Relaxed surfaces of Y4Ca4Mn2Fe2GaZr3O24 (Cc)

Miller indices refer to the conventional cell with roughly a = 11.3 Å, b = 10.8 Å, c = 16.3 Å, beta = 109.8°. A slab's termination, or an adsorbate's site, needn't be the most stable one. Unless it was free, the lattice is the bulk crystal's, which may come from another functional.

A (001) slab (16 Ca, 8 Fe, 4 Ga, 8 Mn, 96 O, 16 Y and 12 Zr atoms), relaxed in r2SCAN with the first 58 atoms held:
160
Lattice="10.7441 0 0 0 11.3249 0 0 0 29.3343" pbc="T T F"
O 10.468 1.729 11.749
O 5.096 7.392 11.749
Ga 4.02 0.084 12.036
Ga 9.392 5.747 12.036
Mn 9.404 0.063 12.058
Fe 1.348 2.963 12.071
Mn 6.679 2.955 12.085
Mn 4.032 5.726 12.058
Mn 1.307 8.617 12.085
Fe 6.72 8.625 12.071
O 7.9 1.156 12.392
O 2.493 1.29 12.427
O 3.044 4.103 12.449
O 2.528 6.819 12.392
O 7.865 6.952 12.427
O 8.416 9.766 12.449
O 8.317 3.991 12.471
O 2.945 9.654 12.471
Y 9.369 2.508 13.834
Ca 1.41 5.362 13.846
Ca 6.798 5.439 13.805
Y 3.997 8.17 13.834
Ca 6.782 11.025 13.846
Ca 1.426 11.101 13.805
O 4.552 0.303 13.923
O 9.921 0.254 13.908
Y 3.869 2.526 13.876
O 6.082 3.1 13.919
O 4.549 5.917 13.908
O 9.924 5.965 13.923
Y 9.241 8.188 13.876
O 0.71 8.762 13.919
O 0.801 3.08 13.964
O 6.173 8.742 13.964
O 7.759 1.156 15.37
O 8.437 3.906 15.421
O 2.387 6.818 15.37
O 3.065 9.569 15.421
O 2.387 1.206 15.459
O 3.027 3.897 15.534
O 7.759 6.868 15.459
O 8.399 9.559 15.534
Zr 4.037 0.027 15.912
Zr 9.403 0.013 15.923
Fe 1.327 2.853 15.882
Zr 6.726 2.857 15.932
Zr 4.031 5.675 15.923
Zr 9.409 5.689 15.912
Zr 1.354 8.519 15.932
Fe 6.699 8.515 15.882
O 10.399 1.806 16.304
O 5.027 7.469 16.304
O 5.004 1.814 16.403
O 0.309 4.516 16.419
O 5.714 4.582 16.4
O 10.376 7.476 16.403
O 0.342 10.245 16.4
O 5.681 10.178 16.419
O 2.344 1.287 7.742
O 8.425 4.063 7.666
O 7.716 6.95 7.742
O 3.053 9.725 7.666
O 3.066 4.189 7.98
O 8.438 9.852 7.98
O 7.784 1.209 8.125
O 2.412 6.871 8.125
Zr 3.889 0.164 8.25
Zr 1.477 3.064 8.239
Zr 9.261 5.826 8.25
Zr 6.849 8.726 8.239
Zr 6.835 3.043 8.263
Zr 1.463 8.706 8.263
Fe 9.322 0.196 8.4
Fe 3.95 5.859 8.4
O 5.184 1.736 8.636
O 10.556 7.399 8.636
O 10.53 1.695 8.725
O 0.234 4.643 8.728
O 5.635 4.651 8.72
O 5.158 7.358 8.725
O 0.263 10.314 8.72
O 5.606 10.305 8.728
Y 1.114 0.502 10.18
Y 6.656 0.499 10.177
O 1.875 2.741 10.166
O 7.225 2.814 10.226
Ca 9.526 3.237 10.217
Ca 4.168 3.323 10.159
O 8.724 5.602 10.165
Y 1.284 6.161 10.177
Y 6.486 6.165 10.18
O 7.247 8.404 10.166
O 1.853 8.476 10.226
Ca 4.154 8.899 10.217
Ca 9.54 8.985 10.159
O 3.352 11.265 10.164
O 3.491 5.612 10.288
O 8.863 11.275 10.288
O 5.189 1.796 11.67
O 0.259 4.653 11.654
O 5.622 4.752 11.685
O 10.561 7.458 11.67
O 5.631 10.315 11.654
O 0.25 10.415 11.685
Ca 1.269 0.396 17.91
O 7.395 2.579 17.91
Y 9.616 3.208 17.941
O 3.503 5.426 17.94
O 8.88 5.408 17.91
Ca 6.641 6.059 17.91
O 2.023 8.241 17.91
Y 4.243 8.871 17.941
O 3.507 11.071 17.91
O 8.876 11.088 17.94
Ca 6.629 0.283 17.975
O 1.888 2.622 17.959
Y 4.032 3.173 18.001
Ca 1.256 5.946 17.975
O 7.26 8.284 17.959
Y 9.404 8.836 18.001
O 5.125 1.724 19.387
O 10.508 1.776 19.419
O 5.567 4.549 19.422
O 5.136 7.439 19.419
O 10.498 7.387 19.387
O 0.195 10.211 19.422
O 0.322 4.414 19.47
O 5.694 10.077 19.47
Ga 6.821 2.644 19.802
Mn 1.401 2.709 19.823
Mn 3.993 5.616 19.806
Fe 9.32 5.618 19.831
Ga 1.449 8.306 19.802
Mn 6.773 8.372 19.823
Fe 3.948 11.281 19.831
Mn 9.365 11.279 19.806
O 2.913 3.802 20.125
O 8.314 3.896 20.149
O 8.286 9.464 20.125
O 2.942 9.559 20.149
O 7.772 0.983 20.219
O 2.329 1.083 20.215
O 2.4 6.646 20.219
O 7.701 6.745 20.215
Y 6.556 5.116 21.301
Y 1.184 10.778 21.301
Ca 4.17 2.378 21.441
Ca 9.505 2.395 21.419
Y 1.205 5.138 21.361
Ca 9.542 8.04 21.441
Ca 4.133 8.057 21.419
Y 6.577 10.8 21.361
O 9.875 0.093 21.641
O 4.503 5.756 21.641
O 4.568 0.127 21.704
O 0.948 2.981 21.675
O 6.324 2.998 21.687
O 9.94 5.79 21.704
O 6.32 8.644 21.675
O 0.952 8.66 21.687

A (010) slab (16 Ca, 8 Fe, 4 Ga, 8 Mn, 96 O, 16 Y and 12 Zr atoms, net moment 4 μB), relaxed in r2SCAN:
160
Lattice="11.3249 0 0 5.3289 15.44 0 0 0 25.7274" pbc="T T F"
O 3.309 7.877 7.939
O 14.713 15.424 7.907
O 3.931 0.18 7.995
O 9.307 3.676 8.041
O 3.576 3.849 7.988
O 9.324 7.93 8.039
O 9.07 11.315 8.033
O 14.726 11.344 7.999
O 5.715 6.043 8.318
Ca 2.234 5.828 8.37
O 5.233 13.532 8.402
O 10.911 13.617 8.366
Ca 8.494 5.847 8.596
O 11.039 5.837 8.584
Ca 2.519 1.843 8.725
Ca 8.263 1.77 8.698
Ga 4.944 7.688 8.739
Fe 11.005 0.023 8.808
Zr 5.316 4.067 8.795
O 5.771 9.449 8.766
Zr 5.211 11.584 8.806
Zr 10.853 11.651 8.795
Mn 5.543 0.05 8.854
Fe 10.881 3.846 8.915
Mn 10.949 7.701 8.872
Y 8.053 9.434 8.882
O 11.39 9.617 8.924
Y 13.632 9.585 8.851
Y 14.144 13.545 9.018
Y 8.543 13.743 8.966
O 11.404 1.887 9.157
O 5.831 1.978 9.161
O 7.102 11.887 9.828
O 1.474 4.259 9.857
O 7.216 4.403 9.927
O 12.664 7.436 9.921
O 12.75 11.921 9.854
O 7.027 15.066 9.862
O 12.663 15.075 9.925
O 7.394 7.404 10.159
O 4.264 11.977 10.499
O 9.952 12.024 10.518
O 9.774 14.987 10.543
O 15.368 15.08 10.485
O 4.6 4.365 10.611
O 4.443 7.47 10.564
O 10.218 4.106 10.709
O 10.03 7.412 10.78
O 3.085 1.913 10.911
O 8.627 1.838 10.961
O 8.571 9.551 11.022
O 14.111 9.641 10.963
Y 11.535 5.857 11.29
Ca 5.678 13.702 11.337
Zr 2.721 3.889 11.434
Y 5.951 6.073 11.441
Ga 2.798 0.011 11.522
Mn 8.425 0 11.515
Y 10.89 1.833 11.492
Zr 8.319 3.875 11.519
Fe 13.94 7.728 11.493
Fe 13.815 11.543 11.544
Ca 11.383 13.622 11.468
Y 5.272 1.808 11.585
Mn 8.45 7.708 11.61
Ca 5.044 9.517 11.625
Ca 10.895 9.547 11.585
Zr 8.175 11.587 11.581
O 2.402 5.852 12.019
O 13.686 13.609 12.036
O 8.179 5.882 12.141
O 7.947 13.536 12.173
O 1.065 0.441 12.461
O 6.838 0.407 12.491
O 12.328 3.361 12.492
O 6.632 3.377 12.58
O 6.532 10.962 12.57
O 12.234 11.152 12.598
O 6.608 8.091 12.704
O 12.354 8.187 12.674
O 9.606 0.371 13.024
O 4.027 0.467 13.054
O 3.908 3.432 13.129
O 14.958 11.097 13.148
O 9.53 3.242 13.157
O 3.84 8.127 13.237
O 9.33 11.081 13.236
O 9.392 8.161 13.267
O 10.945 5.816 13.554
O 5.181 13.602 13.586
O 5.359 5.889 13.691
O 10.729 13.572 13.708
Ca 2.568 1.827 14.143
Ca 8.042 1.797 14.103
Zr 11.173 3.867 14.146
Y 13.599 9.528 14.142
Mn 5.452 15.428 14.117
Fe 5.613 0.008 14.235
Fe 5.488 3.823 14.183
Mn 5.427 7.72 14.212
Ga 11.125 7.731 14.206
Y 7.892 9.553 14.236
Zr 5.321 11.595 14.208
Ca 3.056 5.902 14.26
Zr 11.048 11.609 14.293
Y 14.278 13.793 14.286
Ca 8.676 5.982 14.39
Y 8.537 13.577 14.437
O 11.569 1.831 14.706
O 5.784 1.921 14.765
O 5.629 9.558 14.766
O 11.412 9.633 14.816
O 7.032 15.132 14.947
O 7.22 11.826 15.018
O 12.927 12.085 15.116
O 1.625 4.304 15.209
O 7.262 4.257 15.228
O 12.772 7.267 15.185
O 7.042 7.36 15.242
O 12.769 15.19 15.164
O 15.721 15.124 15.568
O 4.336 7.355 15.803
O 4.218 12.123 15.8
O 9.666 15.156 15.807
O 4.423 4.201 15.873
O 10.1 4.167 15.9
O 10.025 7.346 15.865
O 9.801 11.979 15.87
O 8.406 9.607 16.57
O 14.158 9.698 16.566
Y 5.817 5.825 16.71
Y 11.051 1.714 16.845
O 3.063 1.897 16.803
Y 11.541 6.023 16.762
Fe 7.883 11.566 16.812
Y 5.305 1.865 16.877
Zr 2.527 3.931 16.933
Zr 8.209 3.864 16.921
Fe 8.007 7.743 16.92
Mn 13.87 7.77 16.873
Zr 13.643 11.787 16.932
Mn 7.952 15.421 16.856
O 8.769 1.729 16.962
Ca 5.265 9.49 17.029
Ca 10.845 9.563 17.002
Ga 13.271 15.408 16.989
Ca 5.496 13.567 17.131
O 8.041 13.557 17.144
O 8.231 5.812 17.326
O 2.584 5.897 17.361
Ca 10.561 13.548 17.357
O 14.042 13.763 17.409
O 0.997 0.21 17.689
O 6.399 3.624 17.729
O 12.068 3.595 17.694
O 12.258 7.9 17.732
O 6.309 11.396 17.687
O 11.903 11.569 17.739
O 6.307 0.157 17.788
O 6.386 7.704 17.82

A (001) slab (16 Ca, 8 Fe, 4 Ga, 8 Mn, 96 O, 16 Y and 12 Zr atoms), relaxed in r2SCAN with the first 58 atoms held:
160
Lattice="10.7441 0 0 0 11.3249 0 0 0 29.2649" pbc="T T F"
O 2.985 3.82 12.846
O 8.357 9.482 12.846
O 7.679 0.908 12.897
O 8.358 3.87 12.934
O 2.307 6.571 12.897
O 2.986 9.533 12.934
O 2.345 0.899 13.009
O 7.718 6.561 13.009
Zr 1.341 2.677 13.399
Zr 6.707 2.691 13.388
Zr 4.018 5.521 13.408
Fe 9.417 5.517 13.358
Zr 6.713 8.34 13.399
Zr 1.335 8.353 13.388
Fe 4.045 11.18 13.358
Zr 9.39 11.184 13.408
O 0.345 4.471 13.779
O 5.717 10.133 13.779
O 5.063 1.518 13.895
O 10.402 1.584 13.875
O 5.74 4.478 13.878
O 5.03 7.247 13.875
O 10.435 7.18 13.895
O 0.368 10.141 13.878
Y 6.516 0.195 15.42
O 1.838 2.429 15.41
O 7.241 2.402 15.37
O 3.37 5.252 15.372
O 8.887 5.299 15.417
Y 1.144 5.858 15.42
O 1.868 8.064 15.37
O 7.21 8.091 15.41
O 8.742 10.915 15.372
O 3.515 10.961 15.417
Y 1.352 0.166 15.507
Ca 4.076 2.924 15.525
Ca 9.478 3.016 15.463
Y 6.724 5.828 15.507
Ca 9.448 8.587 15.525
Ca 4.106 8.679 15.463
O 5.643 4.329 16.848
O 0.271 9.992 16.848
O 5.096 1.396 16.944
O 10.561 1.463 16.877
O 0.247 4.423 16.851
O 5.189 7.125 16.877
O 10.468 7.058 16.944
O 5.619 10.086 16.851
Ga 4.02 5.413 17.232
Ga 9.392 11.076 17.232
Mn 1.307 2.621 17.28
Fe 6.72 2.629 17.266
Mn 9.404 5.392 17.254
Fe 1.348 8.292 17.266
Mn 6.679 8.284 17.28
Mn 4.032 11.054 17.254
O 2.528 0.823 17.588
O 7.9 6.485 17.588
O 7.204 2.593 7.637
O 9.013 5.364 7.593
O 1.832 8.256 7.637
O 3.641 11.026 7.593
O 1.857 2.592 7.683
O 3.642 5.388 7.689
O 7.229 8.255 7.683
O 9.014 11.05 7.689
Ca 1.448 0.31 7.875
Ca 6.839 0.335 7.907
Ca 1.467 5.998 7.907
Ca 6.82 5.972 7.875
Y 3.902 3.233 8.011
Y 9.233 3.239 7.977
Y 3.861 8.902 7.977
Y 9.274 8.895 8.011
O 5.079 1.701 9.126
O 10.495 1.779 9.071
O 5.123 7.441 9.071
O 10.452 7.363 9.126
O 0.331 4.409 9.194
O 5.621 4.492 9.167
O 5.703 10.071 9.194
O 0.249 10.154 9.167
Fe 4.093 0.031 9.49
Mn 9.497 0.008 9.536
Mn 1.305 2.737 9.5
Ga 6.653 2.777 9.511
Mn 4.125 5.67 9.536
Fe 9.465 5.693 9.49
Ga 1.281 8.44 9.511
Mn 6.677 8.399 9.5
O 7.81 0.98 9.924
O 2.318 1.067 9.897
O 2.868 3.782 9.879
O 8.274 3.892 9.879
O 2.438 6.643 9.924
O 7.69 6.73 9.897
O 8.24 9.445 9.879
O 2.902 9.554 9.879
Y 1.374 5.16 11.33
Y 6.746 10.823 11.33
O 4.581 0.069 11.42
O 10.063 0.131 11.386
Ca 3.945 2.318 11.398
Ca 9.314 2.42 11.357
O 0.817 2.918 11.364
O 6.177 2.971 11.389
Y 6.898 5.187 11.373
O 9.953 5.731 11.42
O 4.691 5.793 11.386
Ca 9.318 7.98 11.398
Ca 3.942 8.083 11.357
O 0.805 8.633 11.389
O 6.189 8.58 11.364
Y 1.526 10.85 11.373
O 7.876 0.938 17.606
O 8.426 3.77 17.613
O 2.504 6.601 17.606
O 3.054 9.433 17.613
O 2.923 3.65 17.665
O 8.295 9.313 17.665
Y 3.967 2.188 19.145
Y 9.177 2.197 19.134
O 6.173 2.748 19.063
O 0.668 2.769 19.137
Ca 1.491 5.137 19.078
O 4.561 5.603 19.129
O 9.932 5.551 19.101
Y 3.805 7.859 19.134
Y 9.339 7.851 19.145
O 0.801 8.41 19.063
O 6.04 8.432 19.138
Ca 6.863 10.799 19.078
O 4.56 11.214 19.101
O 9.933 11.266 19.129
Ca 6.849 5.039 19.156
Ca 1.477 10.701 19.156
O 7.836 1.007 20.605
O 2.921 3.718 20.578
O 8.317 3.718 20.588
O 2.464 6.67 20.605
O 2.945 9.38 20.588
O 8.293 9.38 20.578
O 2.499 0.965 20.651
O 7.872 6.628 20.651
Fe 6.618 2.503 20.926
Fe 1.246 8.166 20.926
Zr 1.208 2.542 21.053
Zr 4.162 5.295 21.059
Zr 9.523 5.312 21.061
Zr 6.58 8.204 21.053
Zr 4.151 10.974 21.061
Zr 9.534 10.958 21.059
O 5.085 1.486 21.219
O 10.457 7.149 21.219
O 5.746 4.176 21.371
O 0.374 9.838 21.37
O 10.395 1.423 21.516
O 5.023 7.085 21.515
O 0.363 4.288 21.659
O 5.735 9.951 21.66

A (100) slab (16 Ca, 8 Fe, 4 Ga, 8 Mn, 96 O, 16 Y and 12 Zr atoms), relaxed in r2SCAN with the first 62 atoms held:
160
Lattice="10.7441 0 0 0 16.3337 0 0 0 26.8481" pbc="T T F"
O 0.309 1.696 11.308
O 10.435 9.863 11.308
O 5.714 1.693 11.378
O 5.03 9.86 11.378
O 8.876 0.013 11.663
O 7.21 8.134 11.675
O 1.868 8.18 11.663
O 3.534 16.301 11.675
O 8.317 5.6 12.101
Ca 9.448 7.863 12.106
O 2.427 13.767 12.101
Ca 1.296 16.03 12.106
O 3.044 5.584 12.214
Ca 4.106 7.892 12.214
O 7.7 13.751 12.214
Ca 6.638 16.059 12.214
Zr 4.031 1.786 12.566
Zr 9.409 1.792 12.583
Zr 1.335 9.959 12.583
Zr 6.713 9.953 12.566
Ca 1.41 3.852 12.948
Ca 9.334 12.019 12.948
Ca 6.798 3.866 13.034
O 0.271 6.154 13.003
Ca 3.946 12.033 13.034
O 10.473 14.321 13.003
O 5.619 6.121 13.091
O 5.125 14.288 13.091
O 4.549 3.613 13.452
O 9.924 3.583 13.493
O 0.82 11.75 13.493
O 6.195 11.78 13.452
O 7.759 1.837 13.845
O 2.387 1.937 13.827
O 2.986 10.003 13.845
O 8.357 10.104 13.827
Mn 4.032 5.424 13.875
Ga 9.392 5.438 13.902
Ga 1.352 13.604 13.902
Mn 6.712 13.59 13.875
O 10.376 0.746 14.112
O 5.027 0.842 14.137
O 0.368 8.913 14.112
O 5.717 9.009 14.137
O 3.515 7.19 14.386
O 8.742 7.248 14.357
O 2.002 15.415 14.357
O 7.229 15.357 14.386
O 2.528 4.751 14.799
O 8.216 12.918 14.799
O 7.865 4.675 14.914
Y 1.352 6.933 14.857
Y 6.516 7.005 14.913
O 2.879 12.841 14.914
Y 9.392 15.1 14.857
Y 4.228 15.172 14.913
Zr 1.354 0.85 15.252
Fe 6.699 0.899 15.264
Zr 9.39 9.017 15.252
Fe 4.045 9.065 15.264
O 5.096 5.173 15.551
O 5.649 13.339 15.551
O 10.581 16.133 7.797
O 0.039 7.988 7.918
O 5.521 7.988 7.901
O 5.159 16.256 8.034
O 2.027 14.057 8.708
Mn 1.169 15.557 8.693
Ga 4.083 7.513 8.8
Mn 9.405 7.54 8.848
Ga 6.615 15.727 8.896
O 4.893 2.98 9.042
O 8.713 9.291 9.028
O 5.852 11.103 9.038
O 1.818 0.947 9.097
O 7.512 1.083 9.061
O 10.318 2.991 9.07
O 3.263 9.216 9.063
O 0.352 11.088 9.063
Y 3.969 0.942 9.406
Y 9.655 0.879 9.434
O 2.826 6.334 9.393
Y 1.114 9.047 9.445
Y 6.638 8.97 9.388
O 7.943 14.561 9.417
O 7.967 6.443 9.639
Zr 6.635 2.689 9.934
Zr 4.112 10.87 9.926
Fe 1.199 2.714 9.99
Fe 9.473 10.848 9.977
Y 4.024 4.738 10.32
Y 9.554 4.753 10.345
O 10.546 6.896 10.281
Y 1.126 12.847 10.276
Y 6.744 12.882 10.291
O 0.233 15.167 10.251
O 5.231 6.965 10.411
O 5.574 15.092 10.442
O 9.707 12.699 10.714
O 0.97 4.503 10.772
O 6.234 4.578 10.786
O 4.531 12.721 10.785
O 3.012 2.75 10.986
O 2.321 11.038 11.049
O 8.403 2.903 11.078
O 7.726 10.952 11.054
Mn 6.813 6.339 11.184
Fe 9.268 14.503 11.235
Fe 1.43 6.339 11.266
Mn 4.044 14.48 11.343
O 10.459 5.125 15.639
O 0.286 13.29 15.645
Y 9.273 2.921 15.68
Y 3.968 2.964 15.659
Y 1.47 11.089 15.677
Y 6.775 11.129 15.651
O 0.7 2.629 16.215
O 6.095 2.634 16.183
O 4.649 10.799 16.183
O 10.044 10.793 16.216
O 8.436 0.908 16.356
O 3.106 0.965 16.394
O 2.306 9.073 16.356
O 7.638 9.129 16.395
Mn 1.318 4.432 16.494
Fe 6.782 4.417 16.469
Fe 3.964 12.583 16.467
Mn 9.425 12.597 16.494
O 10.405 7.898 16.615
O 5.043 8.003 16.562
O 0.339 16.069 16.616
O 5.699 16.173 16.56
O 1.667 6.196 17.025
O 9.078 14.362 17.027
O 6.883 6.194 17.154
O 3.861 14.363 17.152
O 2.814 3.799 17.385
Ca 3.878 6.138 17.41
O 7.928 11.965 17.384
Ca 6.865 14.301 17.406
O 8.24 3.778 17.468
Ca 9.157 6.094 17.481
O 2.507 11.945 17.468
Ca 1.588 14.258 17.478
Zr 9.375 0.006 17.941
Zr 1.365 8.176 17.94
Zr 4.07 0.058 17.984
Zr 6.673 8.225 17.984
Ca 6.899 1.808 18.302
Ca 3.845 9.975 18.301
Ca 1.509 1.835 18.41
Ca 9.23 10.005 18.41
O 3.117 7.844 18.764
O 8.442 7.89 18.773
O 7.621 16.011 18.763
O 2.301 16.058 18.772
O 4.813 1.549 18.895
O 10.159 1.475 18.87
O 0.581 9.644 18.869
O 5.93 9.713 18.898

A (10-1) slab (16 Ca, 8 Fe, 4 Ga, 8 Mn, 96 O, 16 Y and 12 Zr atoms), relaxed in r2SCAN with the first 68 atoms held:
160
Lattice="10.7441 0 0 0 16.5634 0 0 0 27.4843" pbc="T T F"
O 8.876 3.705 11.533
O 7.241 11.987 11.533
O 3.534 3.678 11.572
O 1.838 11.959 11.572
O 2.387 6.571 11.941
O 2.985 14.853 11.941
O 7.759 6.507 12.02
O 8.358 14.789 12.02
Ca 1.296 3.75 12.076
Ca 6.638 3.841 12.139
Ca 4.076 12.032 12.076
Ca 9.478 12.123 12.139
Mn 4.065 2.003 12.429
Fe 9.396 2.02 12.431
Mn 1.307 10.285 12.429
Fe 6.72 10.301 12.431
Y 1.375 0.211 12.646
Y 3.997 8.493 12.646
Y 6.875 0.178 12.678
Y 9.241 8.46 12.678
O 10.376 5.847 12.928
O 5.027 5.937 12.886
O 5.74 14.129 12.928
O 0.345 14.218 12.886
O 4.662 0.346 13.228
O 9.943 0.297 13.226
O 0.71 8.627 13.228
O 6.173 8.578 13.226
O 2.427 2.019 13.535
O 2.945 10.301 13.535
O 7.7 2.08 13.631
O 8.416 10.362 13.631
Zr 1.354 6.663 13.73
Fe 6.699 6.708 13.709
Zr 4.018 14.945 13.73
Fe 9.417 14.99 13.709
O 10.473 3.025 13.864
O 5.643 11.307 13.864
O 5.125 3.056 13.953
O 0.247 11.338 13.953
O 2.002 4.735 14.191
O 3.37 13.016 14.191
O 7.229 4.71 14.25
O 8.887 12.991 14.25
O 3.065 7.52 14.524
O 2.307 15.801 14.524
O 8.399 7.411 14.556
O 7.718 15.693 14.556
Y 9.392 4.818 14.777
Y 4.228 4.909 14.773
Y 6.724 13.099 14.777
Y 1.144 13.191 14.773
Mn 6.712 3.031 15.002
Ga 1.352 3.059 15.014
Ga 4.02 11.341 15.014
Mn 9.404 11.313 15.002
Ca 9.334 1.233 15.311
Ca 6.782 9.515 15.311
Ca 3.946 1.299 15.367
Ca 1.426 9.581 15.367
O 5.681 6.81 15.453
O 0.342 6.852 15.508
O 5.03 15.134 15.508
O 10.435 15.091 15.453
O 0.82 1.38 15.9
O 6.195 1.376 15.85
O 4.552 9.662 15.9
O 9.921 9.658 15.85
O 4.774 4.093 8.143
O 0.598 12.375 8.143
Zr 6.621 4.363 8.668
Zr 9.495 12.644 8.668
O 10.279 0.798 8.837
O 5.044 0.954 8.831
O 5.838 9.08 8.837
O 0.328 9.235 8.831
O 1.57 2.462 8.894
O 7.519 2.645 8.95
O 3.802 10.744 8.894
O 8.597 10.926 8.95
O 8.135 5.653 9.162
O 7.982 13.934 9.162
Y 3.696 2.556 9.314
Y 1.676 10.837 9.314
Y 9.919 2.785 9.528
Y 6.197 11.067 9.528
Mn 1.206 0.831 9.643
Mn 4.166 9.112 9.643
Ga 6.566 1.198 9.883
Ga 9.55 9.48 9.883
Ca 1.208 7.471 10.026
Ca 4.164 15.752 10.026
Ca 6.844 7.51 10.118
Ca 9.272 15.792 10.118
O 0.276 4.869 10.171
O 5.096 13.15 10.171
O 5.858 4.961 10.393
O 10.258 13.243 10.393
O 4.531 7.439 10.501
O 0.841 15.721 10.501
O 9.835 7.638 10.624
O 6.281 15.92 10.624
O 2.81 0.92 10.767
O 2.563 9.202 10.767
O 8.21 1.077 11.01
Zr 9.343 5.634 10.951
O 7.906 9.359 11.01
Zr 6.773 13.916 10.951
Zr 4.109 5.611 11.203
Zr 1.263 13.892 11.203
O 0.248 1.889 11.321
O 5.591 2.004 11.33
O 5.124 10.17 11.321
O 10.525 10.285 11.33
O 8.252 3.101 16.093
O 7.864 11.383 16.093
O 2.899 3.109 16.203
Zr 4.029 7.723 16.219
O 2.473 11.391 16.203
Zr 1.343 16.005 16.219
O 5.646 3.959 16.358
Zr 9.369 7.718 16.395
O 10.47 12.241 16.358
Zr 6.747 15.999 16.395
O 0.214 4.064 16.539
O 5.158 12.346 16.539
O 8.918 5.764 16.841
O 7.198 14.045 16.841
O 3.739 5.814 16.957
O 1.633 14.095 16.957
O 2.316 8.277 17.175
O 3.056 16.559 17.175
O 8.321 0.278 17.263
Ca 6.739 5.725 17.28
O 7.795 8.559 17.263
Ca 9.377 14.007 17.28
Ca 1.364 5.989 17.43
Ca 4.008 14.271 17.43
Fe 3.849 3.932 17.662
Mn 9.313 4.087 17.703
Fe 1.523 12.213 17.662
Mn 6.803 12.369 17.703
Y 7.125 2.176 17.91
Y 8.991 10.458 17.91
Y 1.155 2.525 18.07
Y 4.217 10.807 18.07
O 10.641 8.095 18.184
O 5.475 16.377 18.184
O 4.837 2.437 18.426
O 0.536 10.719 18.426
Fe 4.022 0.838 18.518
O 9.822 2.56 18.524
Fe 1.35 9.12 18.518
O 6.294 10.841 18.524
O 7.674 4.144 18.568
O 2.306 4.251 18.632
O 8.442 12.426 18.568
O 3.066 12.533 18.632
O 2.585 1.265 19.317
O 2.787 9.546 19.317
